Relaxed structures from a DFT study of SiH2(NMe2)2 adsorbed on bare CoSi2(111), ending in a Si-Co-Si trilayer

They can include metastable forms and reference structures, such as a clean host or a free molecule. Learned potentials proposed many of the starting structures, and made any amorphous part.

A slab (C4Co27H14N2Si55), relaxed in r2SCAN+rVV10 with the first 27 atoms held:
102
Lattice="11.2586 0 0 -5.6293 9.7502 0 0 0 29" pbc="T T F"
Si 0 0 5
Si 3.753 0 5
Si 7.506 0 5
Si -1.876 3.25 5
Si 1.876 3.25 5
Si 5.629 3.25 5
Si -3.753 6.5 5
Si 0 6.5 5
Si 3.753 6.5 5
Co 0 2.167 5.766
Co 3.753 2.167 5.766
Co 7.506 2.167 5.766
Co -1.876 5.417 5.766
Co 1.876 5.417 5.766
Co 5.629 5.417 5.766
Co -3.753 8.667 5.766
Co 0 8.667 5.766
Co 3.753 8.667 5.766
Si 1.876 1.083 6.532
Si 5.629 1.083 6.532
Si 9.382 1.083 6.532
Si 0 4.333 6.532
Si 3.753 4.333 6.532
Si 7.506 4.333 6.532
Si -1.876 7.583 6.532
Si 1.876 7.583 6.532
Si 5.629 7.583 6.532
Si 0.003 2.18 8.034
Si 3.721 2.173 8.041
Si 7.545 2.174 8.042
Si -1.864 5.41 8.039
Si 1.872 5.409 8.038
Si 5.633 5.419 8.047
Si -3.758 8.673 8.046
Si 0.002 8.678 8.039
Si 3.766 8.673 8.046
Co 5.634 1.113 8.803
Co 0.005 4.337 8.846
Co 3.743 4.329 8.832
Co 7.526 4.329 8.832
Co -1.869 7.586 8.839
Co 1.878 7.584 8.837
Co 1.848 1.078 8.872
Co 9.42 1.077 8.874
Co 5.634 7.596 8.873
Si 3.757 0.012 9.521
Si 7.509 0.009 9.514
Si -1.86 3.249 9.646
Si 1.872 3.249 9.647
Si 5.635 3.273 9.598
Si -3.742 6.498 9.573
Si 0.005 6.491 9.623
Si 3.75 6.5 9.573
Si -5.623 9.738 9.721
Si 5.637 1.142 11.08
Si 0.01 4.337 11.132
Si 3.74 4.345 11.112
Si 7.538 4.347 11.112
Si -1.848 7.589 11.142
Si 1.869 7.589 11.14
Si 1.834 1.069 11.186
Si 9.447 1.071 11.188
Si 5.64 7.604 11.186
Co 3.782 0.044 11.772
Co 7.494 0.045 11.762
Co 3.744 6.522 11.85
Co -1.854 3.241 11.95
Co 1.871 3.24 11.95
Co 5.637 3.289 11.897
Co -3.726 6.522 11.85
Co 0.01 6.51 11.929
Co 5.639 9.698 12.152
Si 3.779 2.203 12.482
Si 7.492 2.204 12.477
Si 5.636 5.442 12.491
Si 0.008 8.703 12.463
Si 0.008 2.179 12.633
Si -1.865 5.407 12.551
Si 1.881 5.405 12.551
Si -3.63 8.68 12.63
Si 3.644 8.682 12.625
Si 5.635 8.94 14.385
H 9.144 1.184 14.534
N -3.581 8.806 14.481
N 3.589 8.822 14.474
H 2.144 1.166 14.554
H 5.626 7.472 14.642
H 7.613 0.38 14.945
H -3.51 6.738 14.879
H 3.491 6.758 14.882
H 3.666 0.344 14.958
C 8.7 0.327 15.041
C 2.579 0.302 15.056
H -1.976 7.594 15.141
H 1.968 7.634 15.136
C -3.065 7.66 15.244
C 3.056 7.688 15.241
H 0.006 0.058 15.597
H 2.301 0.342 16.113
H 8.979 0.371 16.098
H -3.319 7.794 16.3
H 3.309 7.824 16.297

A slab (C4Co27H14N2Si55), relaxed in r2SCAN+rVV10 with the first 27 atoms held:
102
Lattice="11.2586 0 0 -5.6293 9.7502 0 0 0 29" pbc="T T F"
Si 0 0 5
Si 3.753 0 5
Si 7.506 0 5
Si -1.876 3.25 5
Si 1.876 3.25 5
Si 5.629 3.25 5
Si -3.753 6.5 5
Si 0 6.5 5
Si 3.753 6.5 5
Co 0 2.167 5.766
Co 3.753 2.167 5.766
Co 7.506 2.167 5.766
Co -1.876 5.417 5.766
Co 1.876 5.417 5.766
Co 5.629 5.417 5.766
Co -3.753 8.667 5.766
Co 0 8.667 5.766
Co 3.753 8.667 5.766
Si 1.876 1.083 6.532
Si 5.629 1.083 6.532
Si 9.382 1.083 6.532
Si 0 4.333 6.532
Si 3.753 4.333 6.532
Si 7.506 4.333 6.532
Si -1.876 7.583 6.532
Si 1.876 7.583 6.532
Si 5.629 7.583 6.532
Si -0.014 2.174 8.044
Si 3.769 2.18 8.049
Si 7.516 2.18 8.036
Si -1.884 5.4 8.036
Si 1.879 5.418 8.041
Si 5.641 5.409 8.038
Si -3.757 8.645 8.049
Si 0.017 8.656 8.044
Si 3.752 8.663 8.041
Co 1.878 1.082 8.841
Co 5.649 1.09 8.839
Co 9.376 1.087 8.834
Co -0.007 4.335 8.834
Co 7.509 4.331 8.844
Co -1.873 7.562 8.839
Co 3.764 4.338 8.852
Co 1.888 7.576 8.853
Co 5.63 7.57 8.852
Si -1.866 9.744 9.492
Si 1.878 3.258 9.576
Si 5.637 3.251 9.636
Si 9.38 3.25 9.64
Si 0.01 6.491 9.633
Si 7.508 6.492 9.635
Si 1.888 9.744 9.632
Si 5.622 9.743 9.575
Si 3.758 6.496 9.657
Si 5.67 1.095 11.14
Si 9.38 1.081 11.12
Si 0 4.334 11.12
Si 7.506 4.332 11.136
Si -1.868 7.54 11.14
Si 1.897 7.57 11.139
Si 1.882 1.079 11.172
Si 3.772 4.342 11.153
Si 5.63 7.56 11.153
Co -1.853 9.734 11.749
Co 7.521 0.004 11.933
Co 1.891 3.245 11.856
Co 5.625 3.238 11.939
Co 9.381 3.249 11.938
Co -3.746 6.507 11.939
Co 0.003 6.482 11.933
Co -5.62 9.738 11.855
Co 3.765 6.491 11.97
Si -0.004 2.167 12.493
Si 0.014 8.657 12.47
Si 3.748 2.123 12.574
Si 7.516 2.17 12.584
Si -1.876 5.404 12.583
Si 1.873 5.408 12.56
Si 5.65 5.403 12.6
Si -3.721 8.69 12.572
Si 3.757 8.672 12.559
N 3.623 1.877 14.619
H -1.556 8.254 14.641
N -3.577 8.918 14.617
H 5.189 0.439 14.652
H 0.993 1.592 14.889
H 5.693 2.108 14.918
H 2.418 3.611 14.906
H 4.165 3.896 14.883
H -2.764 7.004 14.933
H 6.192 7.449 14.872
H 5.577 9.109 14.902
C 4.923 1.371 15.149
C -2.496 8.038 15.148
Si 2.236 0.871 15.176
C 3.381 3.222 15.237
C -4.868 8.462 15.23
H 4.855 1.225 16.23
H -2.392 8.182 16.227
H 3.419 3.147 16.327
H -4.782 8.459 16.321
H 2.479 0.729 16.636

A slab (C4Co27H14N2Si55), relaxed in r2SCAN+rVV10 with the first 27 atoms held:
102
Lattice="11.2586 0 0 -5.6293 9.7502 0 0 0 29" pbc="T T F"
Si 0 0 5
Si 3.753 0 5
Si 7.506 0 5
Si -1.876 3.25 5
Si 1.876 3.25 5
Si 5.629 3.25 5
Si -3.753 6.5 5
Si 0 6.5 5
Si 3.753 6.5 5
Co 0 2.167 5.766
Co 3.753 2.167 5.766
Co 7.506 2.167 5.766
Co -1.876 5.417 5.766
Co 1.876 5.417 5.766
Co 5.629 5.417 5.766
Co -3.753 8.667 5.766
Co 0 8.667 5.766
Co 3.753 8.667 5.766
Si 1.876 1.083 6.532
Si 5.629 1.083 6.532
Si 9.382 1.083 6.532
Si 0 4.333 6.532
Si 3.753 4.333 6.532
Si 7.506 4.333 6.532
Si -1.876 7.583 6.532
Si 1.876 7.583 6.532
Si 5.629 7.583 6.532
Si 0.008 2.174 8.035
Si 3.746 2.167 8.031
Si 7.501 2.167 8.042
Si -1.894 5.406 8.049
Si 1.914 5.401 8.045
Si 5.628 5.423 8.028
Si -3.752 8.67 8.034
Si 3.756 8.657 8.036
Si -0.002 8.681 8.05
Co 1.872 1.088 8.834
Co 9.382 1.082 8.835
Co 0.018 4.341 8.824
Co -1.877 7.577 8.827
Co 1.883 7.573 8.822
Co 5.633 7.586 8.832
Co 5.627 1.111 8.881
Co 3.793 4.311 8.882
Co 7.476 4.316 8.887
Si -1.865 3.252 9.557
Si 1.886 3.252 9.636
Si -3.753 6.501 9.625
Si 0.005 6.503 9.619
Si 3.759 6.496 9.626
Si -5.621 9.746 9.625
Si -1.884 9.746 9.608
Si 1.88 9.743 9.577
Si 5.634 3.241 9.726
Si 1.857 1.077 11.111
Si 9.414 1.073 11.13
Si 0.037 4.346 11.112
Si -1.882 7.577 11.114
Si 1.89 7.577 11.11
Si 5.638 7.62 11.104
Si 5.62 1.11 11.188
Si 3.791 4.312 11.185
Si 7.474 4.309 11.198
Co -1.847 3.266 11.822
Co 0.003 0.006 11.939
Co 7.511 0.011 11.853
Co 1.888 3.265 11.937
Co 0.018 6.503 11.922
Co 3.759 6.494 11.913
Co 7.497 6.49 11.915
Co -1.894 9.742 11.883
Co 5.641 3.195 12.31
Si -1.858 5.436 12.506
Si -0.003 8.66 12.506
Si 3.756 8.656 12.54
Si 3.649 2.103 12.592
Si 7.658 2.134 12.647
Si 0.012 2.178 12.556
Si 1.881 5.43 12.589
Si 5.624 5.522 12.566
Si -3.751 8.658 12.587
H 5.725 4.106 13.56
Si 5.67 2.213 14.383
H 5.484 0.756 14.549
N 7.548 2.229 14.582
H 7.679 4.351 14.604
H 7.721 0.158 14.956
H 9.141 3.507 15.125
H 9.204 1.095 15.23
C 8.051 3.494 15.165
C 8.117 1.095 15.342
H 3.773 4.666 15.575
H 5.527 4.911 15.559
N 4.927 2.895 15.775
C 4.725 4.317 15.998
H 2.912 2.395 16.206
H 7.709 3.562 16.201
H 4.052 1.041 16.264
H 7.856 1.204 16.398
C 3.932 2.1 16.488
H 4.716 4.524 17.074
H 4.042 2.241 17.569

A slab (C4Co27H14N2Si55), relaxed in rev-vdW-DF2 with the first 27 atoms held:
102
Lattice="11.3464 0 0 -5.6732 9.8263 0 0 0 29.2262" pbc="T T F"
Si 0 0 5.039
Si 3.782 0 5.039
Si 7.564 0 5.039
Si -1.891 3.275 5.039
Si 1.891 3.275 5.039
Si 5.673 3.275 5.039
Si -3.782 6.551 5.039
Si 0 6.551 5.039
Si 3.782 6.551 5.039
Co 0 2.184 5.811
Co 3.782 2.184 5.811
Co 7.565 2.184 5.811
Co -1.891 5.459 5.811
Co 1.891 5.459 5.811
Co 5.673 5.459 5.811
Co -3.782 8.735 5.811
Co 0 8.735 5.811
Co 3.782 8.735 5.811
Si 1.891 1.091 6.583
Si 5.673 1.091 6.583
Si 9.455 1.091 6.583
Si 0 4.367 6.583
Si 3.782 4.367 6.583
Si 7.564 4.367 6.583
Si -1.891 7.642 6.583
Si 1.891 7.642 6.583
Si 5.673 7.642 6.583
Si 0.003 2.197 8.094
Si 3.745 2.187 8.104
Si 7.609 2.189 8.105
Si -1.878 5.45 8.101
Si 1.886 5.448 8.1
Si 5.678 5.457 8.111
Si -3.787 8.739 8.109
Si 0.003 8.749 8.101
Si 3.795 8.739 8.11
Co 1.857 1.083 8.947
Co 5.678 1.128 8.871
Co 9.499 1.083 8.95
Co 0.005 4.368 8.92
Co 3.771 4.357 8.904
Co 7.587 4.357 8.905
Co -1.881 7.644 8.907
Co 1.89 7.642 8.905
Co 5.678 7.652 8.941
Si 3.788 0.012 9.599
Si 7.567 0.009 9.595
Si -1.874 3.272 9.735
Si 1.886 3.271 9.735
Si 5.68 3.3 9.686
Si -3.768 6.546 9.653
Si 0.006 6.538 9.708
Si 3.778 6.547 9.651
Si 5.68 9.807 9.812
Si 5.684 1.153 11.168
Si 0.01 4.368 11.227
Si 3.767 4.377 11.207
Si 7.6 4.38 11.208
Si -1.856 7.648 11.226
Si 1.878 7.648 11.225
Si 1.843 1.071 11.281
Si 9.527 1.073 11.284
Si 5.684 7.654 11.272
Co 3.814 0.045 11.864
Co 7.553 0.045 11.859
Co -3.751 6.576 11.946
Co 3.77 6.574 11.942
Co 5.683 3.319 12.004
Co 0.01 6.557 12.034
Co -1.866 3.26 12.057
Co 1.883 3.259 12.055
Co 5.683 9.755 12.273
Si 3.812 2.218 12.615
Si 7.549 2.218 12.613
Si 5.68 5.489 12.625
Si 0.008 8.769 12.6
Si -1.881 5.448 12.686
Si 1.896 5.445 12.684
Si -3.645 8.743 12.747
Si 3.662 8.74 12.742
Si 0.007 2.185 12.769
Si 5.682 8.989 14.514
N -3.599 8.87 14.614
N 3.613 8.864 14.609
H 2.158 1.166 14.669
H 9.196 1.159 14.669
H 5.682 7.51 14.763
H -3.509 6.791 14.997
H 3.53 6.784 14.988
H 3.692 0.348 15.093
H 7.663 0.336 15.09
C 2.595 0.299 15.184
C 8.761 0.29 15.182
H -1.974 7.667 15.278
H 1.992 7.653 15.27
C -3.073 7.723 15.374
C 3.091 7.714 15.366
H 0.004 0.029 15.74
H 9.044 0.339 16.246
H 2.31 0.351 16.248
H -3.335 7.845 16.439
H 3.352 7.834 16.431

A slab (C4Co27H14N2Si55), relaxed in vdW-DF2 with the first 27 atoms held:
102
Lattice="11.6053 0 0 -5.8027 10.0505 0 0 0 29.8932" pbc="T T F"
Si 0 0 5.154
Si 3.869 0 5.154
Si 7.737 0 5.154
Si -1.934 3.35 5.154
Si 1.934 3.35 5.154
Si 5.802 3.35 5.154
Si -3.869 6.7 5.154
Si 0 6.7 5.154
Si 3.869 6.7 5.154
Co 0 2.234 5.944
Co 3.869 2.234 5.944
Co 7.737 2.234 5.944
Co -1.934 5.584 5.944
Co 1.934 5.584 5.944
Co 5.802 5.584 5.944
Co -3.869 8.934 5.944
Co 0 8.934 5.944
Co 3.869 8.934 5.944
Si 1.934 1.116 6.733
Si 5.802 1.116 6.733
Si 9.671 1.116 6.733
Si 0 4.466 6.733
Si 3.869 4.466 6.733
Si 7.737 4.466 6.733
Si -1.934 7.817 6.733
Si 1.934 7.817 6.733
Si 5.802 7.817 6.733
Si 3.821 2.231 8.289
Si 7.796 2.233 8.29
Si 0.005 2.252 8.27
Si -1.921 5.578 8.283
Si 1.934 5.575 8.282
Si 5.81 5.582 8.294
Si -3.867 8.934 8.289
Si 3.88 8.934 8.291
Si 0.005 8.956 8.286
Co 5.809 1.16 9.07
Co 0.007 4.472 9.122
Co 3.859 4.456 9.111
Co 7.762 4.456 9.111
Co -1.921 7.819 9.116
Co 1.934 7.818 9.114
Co 5.81 7.828 9.14
Co 1.888 1.099 9.164
Co 9.731 1.098 9.168
Si 3.879 0.013 9.819
Si 7.736 0.011 9.812
Si 5.81 3.374 9.914
Si -3.852 6.695 9.882
Si 0.008 6.687 9.934
Si 3.865 6.698 9.882
Si -1.913 3.348 9.957
Si 1.93 3.347 9.957
Si 5.813 10.017 10.088
Si 5.819 1.182 11.435
Si 0.016 4.477 11.486
Si 3.851 4.48 11.476
Si 7.786 4.483 11.477
Si -1.883 7.826 11.503
Si 1.916 7.826 11.502
Si 5.819 7.803 11.515
Si 1.869 1.076 11.565
Si 9.772 1.077 11.572
Co 3.901 0.054 12.135
Co 7.737 0.055 12.126
Co -3.827 6.738 12.227
Co 3.856 6.736 12.226
Co -1.893 3.322 12.319
Co 1.922 3.32 12.319
Co 5.817 3.401 12.273
Co 0.016 6.702 12.303
Co 5.819 9.92 12.63
Si 3.909 2.283 12.922
Si 7.718 2.283 12.92
Si 5.812 5.612 12.937
Si 0.012 8.967 12.914
Si -1.92 5.558 12.998
Si 1.941 5.555 12.998
Si 0.011 2.212 13.074
Si -3.699 8.943 13.095
Si 3.725 8.941 13.089
Si 5.817 9.176 14.913
N -3.652 9.054 14.994
N 3.673 9.053 14.987
H 2.275 1.132 15.108
H 9.352 1.131 15.102
H 5.814 7.731 15.25
H -3.557 6.961 15.375
H 3.579 6.959 15.37
H 3.788 0.293 15.508
H 7.839 0.291 15.502
C 2.699 0.257 15.598
C 8.929 0.255 15.591
H -2.033 7.824 15.67
H 2.055 7.822 15.665
C 3.146 7.88 15.75
C -3.124 7.882 15.756
H 0.009 0.012 16.11
H 9.206 0.285 16.648
H 2.421 0.287 16.655
H -3.391 7.994 16.812
H 3.415 7.993 16.805
